Relaxed surfaces of AgZnInSe3 (Cm)

Miller indices refer to the conventional cell with roughly a = 14.1 Å, b = 4.2 Å, c = 6.0 Å, beta = 115.4°. A slab's termination, or an adsorbate's site, needn't be the most stable one. Unless it was free, the lattice is the bulk crystal's, which may come from another functional.

A (010) slab (5 Ag, 5 In, 15 Se and 5 Zn atoms), relaxed in r2SCAN+rVV10:
30
Lattice="5.9849 0 0 -0.0042 12.5007 0 0 0 22.6635" pbc="T T F"
Se 4.69 6.137 6.736
Se 4.453 2.297 7.068
Se 4.284 10.4 7.124
In 5.55 8.303 7.68
Ag 5.546 0.069 7.825
Zn 5.666 4.204 7.768
Ag 3.332 6.29 8.985
In 3.021 2.145 9.185
Se 1.638 8.431 9.242
Zn 3.098 10.547 9.223
Se 1.5 4.304 9.314
Se 1.662 12.473 9.292
Ag 5.954 0.047 11.332
Se 4.574 2.314 11.332
Zn 0.105 4.299 11.332
Se 4.596 6.237 11.332
In 0.063 8.363 11.332
Se 4.4 10.39 11.332
Se 1.5 4.304 13.35
Se 1.638 8.431 13.421
Zn 3.098 10.547 13.44
Se 1.662 12.473 13.372
In 3.021 2.145 13.479
Ag 3.332 6.29 13.679
Ag 5.546 0.069 14.839
Zn 5.666 4.204 14.895
In 5.55 8.303 14.983
Se 4.284 10.4 15.539
Se 4.453 2.297 15.596
Se 4.69 6.137 15.927

A (51-2) slab (5 Ag, 5 In, 15 Se and 5 Zn atoms), relaxed in r2SCAN+rVV10 with the first 6 atoms held:
30
Lattice="7.2303 0 0 -0.1142 10.2025 0 0 0 22.9816" pbc="T T F"
In 1.165 3.485 11.435
Se 3.474 7.783 11.39
Zn 3.691 0.04 11.462
Se 1.347 0.866 11.459
Ag 5.933 6.862 11.482
Se 5.967 4.241 11.591
Se 6.137 4.247 6.872
Se 1.092 1.052 7.15
Se 3.415 7.484 7.221
Zn 0.877 3.333 7.826
In 5.636 6.496 7.882
Ag 3.12 9.962 7.862
Ag 5.037 3.633 9.184
In 7.209 0.181 9.274
Se 2.399 4.412 9.338
Zn 2.403 6.898 9.339
Se 0.071 7.741 9.391
Se 4.794 0.97 9.512
Se 4.886 0.922 13.454
Se 2.502 4.195 13.549
In 2.277 6.79 13.513
Zn 4.915 3.41 13.648
Se -0.053 7.845 13.621
Ag 0.318 0.354 13.928
Zn 5.77 6.46 14.908
Ag 0.714 3.088 15.174
In 3.162 10.092 15.153
Se 3.648 7.569 15.598
Se 5.727 4.27 15.715
Se 1.306 0.85 16.298

A (112) slab (5 Ag, 5 In, 15 Se and 5 Zn atoms), relaxed in r2SCAN+rVV10 with the first 6 atoms held:
30
Lattice="7.232 0 0 0.1177 10.2025 0 0 0 22.9914" pbc="T T F"
Se 0.117 7.578 11.389
Se 2.295 0.637 11.527
Ag 2.418 3.257 11.468
In 4.915 6.68 11.458
Zn 0.147 10.037 11.538
Se 4.94 4.059 11.602
Se 2.467 0.942 6.9
Se 4.877 3.927 7.196
Se 0.353 7.482 7.224
Zn 2.758 3.089 7.872
Ag 5.334 6.404 7.869
In 0.641 9.892 7.899
Ag 3.471 10.168 9.18
In 6.091 3.304 9.347
Se 1.279 4.248 9.33
Zn 1.286 6.728 9.338
Se 3.587 7.513 9.425
Se 6.013 0.669 9.535
Se 6.058 0.725 13.47
Se 1.052 4.277 13.51
Zn 6.141 3.17 13.648
In 3.746 9.972 13.578
Se 3.669 7.352 13.679
Ag 0.815 6.991 13.893
In 2.719 3.046 14.913
Zn 5.363 6.454 15.201
Ag 0.385 9.589 15.209
Se 4.961 4.054 15.596
Se 2.537 0.646 15.76
Se 7.185 7.339 16.293

A (001) slab (3 Ag, 3 In, 9 Se and 3 Zn atoms), relaxed in r2SCAN+rVV10 with the first 6 atoms held:
18
Lattice="4.1317 0 0 2.0659 6.9307 0 0 0 29.1563" pbc="T T F"
Se 2.066 3.305 12.597
Zn 2.066 5.668 13.031
Se 4.132 6.316 14.206
In 2.066 1.925 14.739
Se 4.132 2.514 16.248
Ag 4.132 5.147 16.559
Se 2.066 0.676 7.127
Zn 2.066 2.731 8.16
Se 4.132 3.812 8.817
In 4.132 6.386 9.294
Se 2.066 6.861 10.883
Ag 4.132 2.563 11.119
Se 2.066 5.823 18.092
Zn 4.132 1.28 18.359
Se 2.066 2.053 19.508
In 2.066 4.558 20.334
Ag 2.066 0.173 21.1
Se 4.132 4.783 21.954
